Relaxed structures from a DFT study of Ca on Si's site in SiC (P63mc)

They can include metastable forms and reference structures, such as a clean host or a free molecule. Learned potentials proposed many of the starting structures, and made any amorphous part.

A periodic cell (C200CaSi199, net moment 2 μB), relaxed in HSE06:
400
Lattice="15.3638 0 0 -7.6819 13.3055 0 0 0 20.1123" pbc="T T T"
Si 0 0 -0.001
Si 3.073 0 -0.002
Si 6.145 0 -0.001
Si -1.538 2.663 -0.001
Si 1.536 2.662 -0.002
Si 4.609 2.662 -0.002
Si 7.684 2.663 -0.001
Si -3.073 5.323 -0.002
Si 9.219 5.323 -0.002
Si -4.609 7.983 0
Si -6.145 10.645 -0.001
Si -3.073 10.645 -0.001
C 0 0 1.886
C 3.073 0.001 1.885
C 6.145 0 1.886
C 9.22 0.001 1.882
C 12.29 0.001 1.882
C -1.538 2.663 1.884
C 1.537 2.663 1.886
C 4.609 2.663 1.886
C 7.684 2.663 1.884
C 10.755 2.662 1.884
C -3.073 5.323 1.885
C -0.001 5.324 1.882
C 3.073 5.326 1.879
C 6.147 5.324 1.882
C 9.219 5.323 1.885
C -4.609 7.983 1.885
C -1.536 7.983 1.882
C 1.537 7.984 1.882
C 4.609 7.984 1.882
C 7.682 7.983 1.882
C -6.146 10.646 1.887
C -3.072 10.646 1.887
C 0.002 10.644 1.88
C 3.073 10.645 1.882
C 6.144 10.644 1.88
Si -0.002 1.776 2.508
Si 3.073 1.772 2.512
Si 6.148 1.776 2.508
Si 9.219 1.775 2.511
Si 12.29 1.775 2.511
Si -1.537 4.437 2.512
Si 1.536 4.441 2.505
Si 4.609 4.441 2.505
Si 7.683 4.437 2.512
Si 10.755 4.436 2.513
Si -3.073 7.097 2.513
Si 0 7.098 2.51
Si 3.073 7.099 2.509
Si 6.145 7.098 2.51
Si 9.218 7.097 2.513
Si -4.609 9.757 2.511
Si -1.534 9.757 2.507
Si 1.537 9.758 2.51
Si 4.608 9.758 2.51
Si 7.679 9.757 2.507
Si -6.143 12.421 2.514
Si -3.076 12.421 2.514
Si 0.003 12.417 2.505
Si 3.073 12.418 2.509
Si 6.142 12.417 2.505
C -0.002 1.776 4.398
C 3.073 1.774 4.41
C 6.148 1.776 4.398
C 9.219 1.774 4.404
C 12.291 1.774 4.404
C -1.537 4.437 4.404
C 1.537 4.445 4.393
C 4.609 4.445 4.393
C 7.682 4.437 4.404
C 10.755 4.436 4.405
C -3.073 7.098 4.405
C 0.001 7.099 4.401
C 3.073 7.1 4.402
C 6.145 7.099 4.401
C 9.218 7.098 4.405
C -4.609 9.757 4.401
C -1.531 9.756 4.395
C 1.538 9.757 4.402
C 4.607 9.757 4.402
C 7.676 9.756 4.395
C -6.143 12.422 4.413
C -3.076 12.422 4.413
C 0.007 12.415 4.393
C 3.073 12.417 4.4
C 6.139 12.415 4.393
Si 3.073 0.002 5.048
Si -1.538 2.663 5.023
Si 1.534 2.676 5.003
Si 4.612 2.675 5.003
Si 7.683 2.663 5.023
Si 10.755 2.662 5.025
Si -3.073 5.324 5.026
Si 0 5.328 5.02
Si 3.073 5.328 5.019
Si 6.146 5.328 5.02
Si 9.219 5.324 5.026
Si -4.609 7.985 5.028
Si -1.535 7.984 5.023
Si 1.537 7.985 5.023
Si 4.609 7.985 5.023
Si 7.68 7.984 5.023
Si -3.065 10.639 5.013
Si 0.003 10.643 5.021
Si 3.073 10.644 5.023
Si 6.143 10.643 5.021
Si 9.211 10.639 5.013
Si -1.524 13.302 5.005
Si 1.539 13.304 5.02
Si 4.606 13.304 5.02
Si 7.67 13.302 5.005
C -1.538 2.663 6.912
C 1.531 2.69 6.88
C 4.614 2.69 6.88
C 7.683 2.663 6.912
C 10.755 2.661 6.912
C -3.073 5.324 6.912
C -0.001 5.33 6.906
C 3.073 5.327 6.908
C 6.146 5.33 6.906
C 9.218 5.324 6.912
C -4.609 7.985 6.915
C -1.532 7.982 6.907
C 1.538 7.985 6.91
C 4.608 7.985 6.91
C 7.678 7.982 6.907
C -3.053 10.633 6.885
C 0.004 10.643 6.909
C 3.073 10.643 6.91
C 6.142 10.643 6.909
C 9.199 10.633 6.885
C -1.51 13.297 6.88
C 1.542 13.303 6.906
C 4.603 13.303 6.906
C 7.656 13.296 6.88
C 3.073 0.005 6.996
Si 1.469 0.926 7.476
Si 4.676 0.926 7.476
Si 7.697 0.886 7.535
Si 10.755 0.886 7.538
Si 13.813 0.886 7.535
Si -0.008 3.563 7.534
Si 3.073 3.554 7.526
Si 6.153 3.563 7.534
Si 9.221 3.551 7.541
Si 12.289 3.551 7.541
Si -1.536 6.212 7.539
Si 1.536 6.213 7.539
Si 4.61 6.213 7.539
Si 7.682 6.212 7.539
Si 10.755 6.211 7.543
Si -3.066 8.864 7.545
Si 0.001 8.869 7.54
Si 3.073 8.871 7.54
Si 6.144 8.869 7.54
Si 9.212 8.864 7.545
Si -4.609 11.451 7.529
Si -1.534 11.528 7.531
Si 1.539 11.53 7.539
Si 4.607 11.53 7.539
Si 7.68 11.528 7.531
C 1.17 1.099 9.301
C 4.975 1.099 9.301
C -4.609 11.194 9.328
C 7.733 0.89 9.429
C 10.755 0.888 9.431
C 13.776 0.89 9.429
C 3.073 3.544 9.427
C -0.03 3.59 9.428
C 6.175 3.59 9.428
C 9.224 3.551 9.433
C 12.285 3.551 9.433
C -1.536 6.204 9.431
C 1.537 6.212 9.433
C 4.608 6.212 9.433
C 7.682 6.204 9.431
C 10.755 6.203 9.433
C -3.042 8.82 9.435
C 9.188 8.821 9.435
C 0.005 8.866 9.433
C 3.073 8.869 9.433
C 6.141 8.866 9.433
C -1.538 11.528 9.428
C 1.539 11.528 9.433
C 4.606 11.528 9.433
C 7.684 11.528 9.428
Ca 3.073 0.051 9.868
Si 1.5 2.737 10.078
Si 4.645 2.737 10.078
Si 7.695 2.667 10.056
Si 10.755 2.661 10.056
Si 13.815 2.667 10.056
Si -3.074 5.323 10.056
Si -0.007 5.346 10.062
Si 3.073 5.332 10.058
Si 6.152 5.345 10.062
Si 9.22 5.323 10.056
Si -1.522 7.965 10.061
Si 1.54 7.986 10.057
Si 4.606 7.986 10.057
Si 7.668 7.965 10.061
Si 10.755 7.976 10.053
Si -3.063 10.59 10.057
Si 0.003 10.638 10.056
Si 3.073 10.64 10.057
Si 6.142 10.638 10.056
Si 9.209 10.591 10.057
Si -1.456 13.29 10.075
Si 1.56 13.298 10.061
Si 4.586 13.298 10.061
Si 7.601 13.29 10.075
C -1.537 2.661 11.941
C 7.682 2.661 11.941
C 10.755 2.66 11.941
C -3.072 5.322 11.941
C 0.001 5.326 11.946
C 3.073 5.322 11.943
C 6.144 5.326 11.946
C 9.218 5.322 11.941
C -4.609 7.982 11.941
C -1.531 7.98 11.946
C 1.537 7.983 11.943
C 4.608 7.983 11.943
C 7.677 7.98 11.946
C -3.071 10.641 11.946
C 0 10.643 11.943
C 3.073 10.643 11.943
C 6.145 10.643 11.943
C 9.216 10.641 11.946
C -1.534 13.303 11.949
C 1.539 13.302 11.945
C 4.606 13.302 11.945
C 7.679 13.303 11.949
C 1.537 2.665 11.951
C 4.609 2.665 11.951
C 3.073 0.003 12.154
Si -0.001 1.773 12.575
Si 3.073 1.757 12.608
Si 6.146 1.773 12.575
Si 9.219 1.773 12.572
Si 12.29 1.773 12.572
Si -1.537 4.436 12.572
Si 1.536 4.438 12.581
Si 4.61 4.438 12.581
Si 7.682 4.436 12.572
Si 10.755 4.435 12.57
Si -3.073 7.097 12.571
Si 0.001 7.098 12.578
Si 3.073 7.098 12.573
Si 6.145 7.098 12.578
Si 9.218 7.097 12.571
Si -4.609 9.759 12.572
Si -1.539 9.757 12.575
Si 1.536 9.757 12.573
Si 4.609 9.757 12.573
Si 7.685 9.757 12.575
Si -6.129 12.422 12.6
Si -3.089 12.422 12.6
Si 0.001 12.415 12.579
Si 3.073 12.415 12.577
Si 6.144 12.415 12.579
C 0.002 1.773 14.468
C 3.073 1.802 14.499
C 6.143 1.773 14.468
C 9.218 1.774 14.463
C 12.291 1.774 14.463
C -1.536 4.435 14.463
C 1.535 4.44 14.469
C 4.611 4.44 14.469
C 7.682 4.435 14.463
C 10.755 4.435 14.462
C -3.073 7.096 14.463
C 0.001 7.096 14.467
C 3.073 7.097 14.464
C 6.145 7.096 14.467
C 9.218 7.096 14.463
C -4.609 9.759 14.468
C -1.534 9.754 14.467
C 1.537 9.757 14.464
C 4.609 9.757 14.464
C 7.679 9.754 14.467
C -6.168 12.405 14.495
C -3.05 12.405 14.495
C 0.004 12.417 14.468
C 3.073 12.418 14.467
C 6.141 12.417 14.468
Si 3.073 -0.001 15.067
Si 9.219 0 15.086
Si 12.29 0 15.086
Si -1.535 2.66 15.085
Si 1.536 2.667 15.098
Si 4.609 2.667 15.098
Si 7.68 2.66 15.085
Si 10.755 2.661 15.083
Si -3.073 5.323 15.083
Si -0.001 5.324 15.087
Si 3.073 5.324 15.088
Si 6.147 5.324 15.087
Si 9.219 5.323 15.083
Si -4.609 7.986 15.085
Si -1.536 7.983 15.086
Si 1.537 7.984 15.086
Si 4.609 7.984 15.086
Si 7.682 7.983 15.086
Si -3.068 10.642 15.096
Si 0 10.643 15.086
Si 3.073 10.644 15.085
Si 6.146 10.643 15.086
Si 9.214 10.642 15.096
Si -1.533 13.301 15.096
Si 7.678 13.301 15.096
C 3.073 0 16.969
C 6.15 0.003 16.98
C 9.219 0.001 16.972
C 12.291 0.001 16.972
C 15.359 0.003 16.98
C -1.537 2.662 16.972
C 1.532 2.664 16.981
C 4.614 2.664 16.981
C 7.683 2.662 16.972
C 10.755 2.662 16.969
C -3.073 5.322 16.969
C -0.001 5.322 16.972
C 3.073 5.323 16.973
C 6.147 5.322 16.972
C 9.219 5.322 16.969
C -4.609 7.982 16.972
C -1.537 7.983 16.972
C 1.537 7.984 16.971
C 4.609 7.984 16.971
C 7.683 7.983 16.972
C -3.073 10.64 16.98
C 0 10.645 16.972
C 3.073 10.644 16.97
C 6.146 10.645 16.972
C 9.218 10.64 16.98
Si 1.538 0.886 17.599
Si 4.608 0.886 17.599
Si 7.683 0.889 17.603
Si 10.755 0.888 17.598
Si 13.826 0.889 17.603
Si -0.002 3.549 17.603
Si 3.073 3.548 17.602
Si 6.148 3.549 17.603
Si 9.219 3.549 17.598
Si 12.291 3.549 17.598
Si -1.537 6.21 17.598
Si 1.536 6.21 17.598
Si 4.61 6.21 17.598
Si 7.683 6.21 17.598
Si 10.755 6.209 17.598
Si -3.074 8.869 17.603
Si -0.001 8.87 17.598
Si 3.073 8.871 17.598
Si 6.146 8.87 17.598
Si 9.219 8.869 17.603
Si -4.609 11.533 17.599
Si -1.537 11.532 17.601
Si 1.536 11.532 17.598
Si 4.609 11.532 17.598
Si 7.683 11.532 17.601
C 1.537 0.888 19.493
C 4.609 0.888 19.493
C 7.683 0.889 19.494
C 10.755 0.889 19.489
C 13.826 0.889 19.494
C -0.002 3.549 19.494
C 3.073 3.549 19.492
C 6.147 3.549 19.494
C 9.219 3.549 19.49
C 12.29 3.549 19.49
C -1.538 6.209 19.49
C 1.536 6.21 19.489
C 4.61 6.21 19.489
C 7.683 6.209 19.49
C 10.755 6.209 19.49
C -3.073 8.87 19.494
C 0 8.87 19.489
C 3.073 8.871 19.489
C 6.146 8.87 19.489
C 9.219 8.87 19.494
C -4.609 11.532 19.493
C -1.536 11.532 19.493
C 1.537 11.533 19.489
C 4.609 11.533 19.489
C 7.681 11.532 19.493
Si 9.219 0.001 20.109
Si 12.29 0.001 20.109
Si 10.755 2.662 20.11
Si -0.002 5.324 20.109
Si 3.073 5.324 20.107
Si 6.147 5.324 20.109
Si -1.537 7.983 20.11
Si 1.536 7.984 20.109
Si 4.609 7.984 20.109
Si 7.682 7.983 20.11
Si 0.001 10.644 20.108
Si 3.073 10.645 20.109
Si 6.145 10.644 20.108

A periodic cell (C200CaSi199, charge -1, net moment 1 μB), relaxed in HSE06:
400
Lattice="15.3638 0 0 -7.6819 13.3055 0 0 0 20.1123" pbc="T T T"
Si 0 0 -0.001
Si 3.073 0 -0.001
Si 6.145 0 -0.001
Si 9.219 0.001 -0.002
Si 12.29 0.001 -0.002
Si -1.538 2.662 0.001
Si 1.537 2.66 0
Si 4.609 2.66 0
Si 7.683 2.662 0.001
Si 10.755 2.661 -0.001
Si -3.073 5.321 -0.001
Si -0.001 5.322 -0.002
Si 6.146 5.322 -0.002
Si 9.218 5.321 -0.001
Si 10.755 7.981 -0.001
Si -6.145 10.645 -0.002
Si -3.073 10.645 -0.002
C 0 -0.001 1.885
C 3.073 -0.001 1.884
C 6.145 -0.001 1.885
C 9.22 0 1.882
C 12.289 0 1.882
C -1.538 2.661 1.885
C 1.537 2.66 1.886
C 4.608 2.66 1.886
C 7.683 2.661 1.885
C 10.755 2.661 1.885
C -3.073 5.321 1.885
C -0.001 5.322 1.882
C 3.073 5.324 1.88
C 6.146 5.322 1.882
C 9.218 5.321 1.885
C -1.536 7.98 1.881
C 1.537 7.983 1.882
C 4.609 7.983 1.882
C 7.681 7.98 1.881
C 10.755 7.98 1.884
C -6.147 10.644 1.884
C -3.072 10.644 1.884
C 0.002 10.643 1.879
C 3.073 10.644 1.882
C 6.143 10.643 1.879
Si -0.001 1.774 2.513
Si 3.073 1.769 2.519
Si 6.146 1.774 2.513
Si 9.218 1.774 2.515
Si 12.291 1.774 2.515
Si -1.536 4.434 2.515
Si 1.537 4.437 2.509
Si 4.608 4.437 2.509
Si 7.681 4.434 2.515
Si 10.755 4.434 2.515
Si -3.072 7.095 2.513
Si 0.001 7.095 2.511
Si 3.073 7.096 2.511
Si 6.144 7.095 2.511
Si 9.217 7.095 2.513
Si -4.609 9.754 2.508
Si -1.533 9.755 2.505
Si 1.537 9.756 2.511
Si 4.608 9.756 2.511
Si 7.678 9.755 2.505
Si -6.143 12.42 2.516
Si -3.075 12.42 2.516
Si 0.002 12.416 2.508
Si 3.073 12.418 2.512
Si 6.143 12.416 2.508
C -0.001 1.773 4.401
C 3.073 1.768 4.412
C 6.146 1.773 4.401
C 9.218 1.773 4.406
C 12.291 1.773 4.406
C -1.536 4.434 4.406
C 1.537 4.44 4.394
C 4.608 4.44 4.394
C 7.681 4.434 4.406
C 10.754 4.434 4.406
C -3.072 7.094 4.404
C 0.002 7.095 4.401
C 3.073 7.097 4.402
C 6.143 7.095 4.401
C 9.217 7.094 4.404
C -4.609 9.753 4.396
C -1.528 9.751 4.391
C 1.538 9.755 4.401
C 4.607 9.755 4.401
C 7.673 9.751 4.391
C -6.144 12.418 4.408
C -3.075 12.418 4.408
C 0.006 12.414 4.394
C 3.073 12.417 4.401
C 6.139 12.414 4.394
Si -1.534 2.659 5.031
Si 1.536 2.668 5.019
Si 4.609 2.668 5.019
Si 7.68 2.659 5.031
Si 10.755 2.659 5.03
Si -3.072 5.32 5.028
Si 0.002 5.322 5.026
Si 3.073 5.323 5.025
Si 6.143 5.322 5.026
Si 9.217 5.32 5.028
Si -4.609 7.981 5.024
Si -1.532 7.98 5.022
Si 1.537 7.982 5.025
Si 4.608 7.982 5.025
Si 7.677 7.98 5.022
Si -3.062 10.636 5.003
Si 0.004 10.643 5.022
Si 3.073 10.644 5.025
Si 6.141 10.643 5.022
Si 9.207 10.636 5.003
Si -1.528 13.301 5.017
Si 1.537 13.303 5.026
Si 4.608 13.303 5.026
Si 7.673 13.301 5.017
Si -4.609 13.303 5.059
C -1.535 2.659 6.916
C 1.536 2.681 6.884
C 4.609 2.681 6.884
C 7.68 2.659 6.916
C 10.755 2.66 6.914
C -3.072 5.321 6.913
C 0.001 5.325 6.908
C 3.073 5.326 6.909
C 6.144 5.325 6.908
C 9.217 5.321 6.913
C -1.53 7.978 6.905
C 1.537 7.983 6.91
C 4.608 7.983 6.91
C 7.675 7.978 6.905
C 10.755 7.98 6.912
C -3.05 10.623 6.875
C 0.004 10.641 6.908
C 3.073 10.643 6.91
C 6.141 10.641 6.908
C 9.195 10.623 6.875
C -1.517 13.294 6.884
C 1.54 13.303 6.908
C 4.605 13.303 6.908
C 7.662 13.294 6.884
C -4.609 13.299 6.98
Si 1.474 0.923 7.542
Si 4.671 0.923 7.542
Si 7.687 0.883 7.549
Si 10.755 0.884 7.543
Si 13.822 0.883 7.549
Si 3.073 3.546 7.537
Si 9.217 3.546 7.545
Si 12.293 3.546 7.545
Si -1.532 6.207 7.541
Si 1.537 6.209 7.542
Si 4.608 6.209 7.542
Si 7.678 6.207 7.541
Si 10.755 6.204 7.542
Si -3.064 8.858 7.533
Si 0.003 8.869 7.54
Si 3.073 8.87 7.541
Si 6.142 8.869 7.54
Si 9.209 8.858 7.532
Si -4.609 11.462 7.463
Si -1.534 11.534 7.529
Si 1.538 11.532 7.54
Si 4.607 11.532 7.54
Si 7.679 11.534 7.529
Si 0.003 3.552 7.55
Si 6.142 3.552 7.55
C 1.254 1.055 9.323
C 4.89 1.055 9.323
C -4.609 11.071 9.282
C 7.744 0.884 9.438
C 10.754 0.889 9.433
C 13.765 0.884 9.438
C -0.027 3.605 9.438
C 3.073 3.551 9.428
C 6.172 3.605 9.438
C 9.223 3.552 9.435
C 12.286 3.552 9.434
C -1.54 6.214 9.432
C 1.537 6.217 9.434
C 4.609 6.217 9.434
C 7.685 6.214 9.432
C 10.754 6.203 9.433
C -3.049 8.821 9.427
C 9.194 8.821 9.427
C 0.004 8.872 9.433
C 3.073 8.873 9.433
C 6.142 8.873 9.433
C -1.537 11.538 9.426
C 1.541 11.531 9.433
C 4.604 11.531 9.433
C 7.683 11.538 9.426
Ca -4.61 13.211 9.923
Si 6.187 0.038 10.044
Si 15.321 0.038 10.044
Si 1.5 2.685 10.041
Si 4.645 2.684 10.042
Si 9.24 0.001 10.059
Si 12.269 0.001 10.059
Si -1.538 2.665 10.051
Si 7.683 2.665 10.051
Si 10.754 2.661 10.054
Si -3.072 5.321 10.054
Si -0.008 5.343 10.059
Si 3.073 5.319 10.052
Si 6.153 5.343 10.059
Si 9.217 5.321 10.054
Si -1.518 7.967 10.059
Si 1.54 7.986 10.055
Si 4.605 7.986 10.055
Si 7.663 7.966 10.059
Si 10.754 7.969 10.054
Si -3.014 10.576 10.07
Si 0.004 10.649 10.054
Si 3.073 10.643 10.056
Si 6.141 10.649 10.054
Si 9.16 10.576 10.07
C 6.148 0.002 11.943
C 15.361 0.002 11.943
C -1.537 2.663 11.942
C 1.536 2.666 11.942
C 4.61 2.666 11.942
C 7.682 2.663 11.942
C 10.754 2.662 11.942
C -3.072 5.324 11.941
C 0 5.33 11.946
C 3.073 5.325 11.942
C 6.145 5.33 11.946
C 9.217 5.324 11.941
C -4.609 7.985 11.941
C -1.533 7.985 11.945
C 1.537 7.986 11.943
C 4.608 7.986 11.943
C 7.678 7.985 11.945
C -3.07 10.647 11.947
C 0 10.647 11.942
C 3.073 10.645 11.943
C 6.145 10.647 11.942
C 9.215 10.647 11.947
C 1.541 13.304 11.947
C 4.604 13.304 11.947
C 3.073 -0.001 12.2
Si 0.006 1.775 12.568
Si 3.073 1.765 12.596
Si 6.139 1.775 12.568
Si 9.216 1.775 12.568
Si 12.293 1.775 12.568
Si -1.534 4.435 12.568
Si 1.536 4.431 12.569
Si 4.609 4.431 12.569
Si 7.679 4.435 12.568
Si 10.754 4.436 12.568
Si -3.072 7.097 12.569
Si 0.002 7.098 12.576
Si 3.073 7.095 12.569
Si 6.143 7.098 12.576
Si 9.217 7.097 12.569
Si -4.609 9.761 12.572
Si -1.534 9.76 12.577
Si 1.536 9.76 12.57
Si 4.609 9.76 12.57
Si 7.679 9.76 12.577
Si -6.138 12.434 12.609
Si -3.08 12.434 12.609
Si -0.003 12.425 12.571
Si 3.073 12.419 12.576
Si 6.148 12.425 12.571
C 0.002 1.774 14.468
C 3.073 1.807 14.498
C 6.143 1.774 14.468
C 9.218 1.775 14.463
C 12.291 1.775 14.463
C -1.537 4.436 14.463
C 1.534 4.441 14.465
C 4.611 4.441 14.465
C 7.682 4.436 14.463
C 10.754 4.436 14.461
C -3.073 7.098 14.463
C 0 7.098 14.467
C 3.073 7.098 14.463
C 6.145 7.098 14.467
C 9.218 7.098 14.463
C -4.609 9.762 14.467
C -1.533 9.755 14.467
C 1.537 9.758 14.464
C 4.608 9.758 14.464
C 7.679 9.755 14.467
C -6.175 12.403 14.503
C -3.044 12.403 14.503
C 0.005 12.419 14.466
C 3.073 12.419 14.468
C 6.14 12.419 14.466
Si 3.073 0.003 15.057
Si 6.152 -0.001 15.097
Si 9.219 0.001 15.084
Si 12.29 0.001 15.084
Si 15.357 -0.001 15.097
Si -1.534 2.661 15.083
Si 1.537 2.669 15.094
Si 4.608 2.669 15.094
Si 7.679 2.661 15.083
Si 10.754 2.662 15.081
Si -3.073 5.322 15.081
Si 0 5.323 15.083
Si 3.073 5.323 15.082
Si 6.145 5.323 15.083
Si 9.218 5.322 15.081
Si -4.609 7.987 15.083
Si -1.536 7.983 15.085
Si 1.537 7.985 15.083
Si 4.608 7.985 15.083
Si 7.681 7.983 15.085
Si -3.067 10.643 15.098
Si 0.001 10.647 15.084
Si 3.073 10.645 15.084
Si 6.144 10.647 15.084
Si 9.212 10.643 15.098
C 3.073 0.001 16.965
C 6.151 0.004 16.982
C 9.219 0.002 16.972
C 12.29 0.002 16.972
C 15.358 0.004 16.982
C -1.538 2.663 16.972
C 1.531 2.665 16.981
C 4.614 2.665 16.981
C 7.683 2.663 16.972
C 10.755 2.662 16.969
C -3.073 5.323 16.969
C -0.001 5.323 16.971
C 3.073 5.323 16.971
C 6.146 5.323 16.971
C 9.219 5.323 16.969
C -4.609 7.982 16.971
C -1.537 7.983 16.972
C 1.536 7.984 16.97
C 4.609 7.984 16.97
C 7.683 7.983 16.972
C -3.073 10.639 16.982
C 0 10.645 16.971
C 3.073 10.645 16.97
C 6.145 10.645 16.971
C 9.218 10.639 16.982
Si 1.538 0.887 17.598
Si 4.607 0.887 17.598
Si 7.683 0.89 17.603
Si 10.755 0.888 17.598
Si 13.826 0.89 17.603
Si -0.002 3.549 17.602
Si 3.073 3.548 17.6
Si 6.147 3.549 17.602
Si 9.218 3.549 17.597
Si 12.291 3.549 17.597
Si -1.537 6.209 17.597
Si 1.536 6.209 17.597
Si 4.609 6.209 17.597
Si 7.682 6.209 17.597
Si 10.755 6.209 17.597
Si -3.074 8.869 17.603
Si 0 8.871 17.597
Si 3.073 8.871 17.597
Si 6.146 8.871 17.597
Si 9.219 8.869 17.603
Si -4.609 11.535 17.598
Si -1.537 11.533 17.601
Si 1.536 11.533 17.597
Si 4.609 11.533 17.597
Si 7.682 11.533 17.601
C 1.536 0.887 19.492
C 4.609 0.887 19.492
C 7.683 0.888 19.494
C 10.755 0.888 19.489
C 13.826 0.888 19.494
C -0.002 3.548 19.494
C 3.073 3.549 19.492
C 6.147 3.548 19.494
C 9.219 3.548 19.49
C 12.29 3.548 19.49
C -1.538 6.208 19.489
C 1.535 6.209 19.489
C 4.61 6.209 19.489
C 7.683 6.208 19.489
C 10.754 6.208 19.49
C -3.073 8.868 19.494
C 0 8.87 19.489
C 3.073 8.87 19.489
C 6.146 8.87 19.489
C 9.218 8.868 19.494
C -4.609 11.532 19.492
C -1.536 11.531 19.492
C 1.537 11.532 19.489
C 4.608 11.532 19.489
C 7.681 11.531 19.492
Si 3.073 5.323 20.109
Si -1.537 7.981 20.11
Si 1.536 7.983 20.109
Si 4.609 7.983 20.109
Si 7.682 7.981 20.11
Si 0.001 10.644 20.108
Si 3.073 10.645 20.109
Si 6.144 10.644 20.108
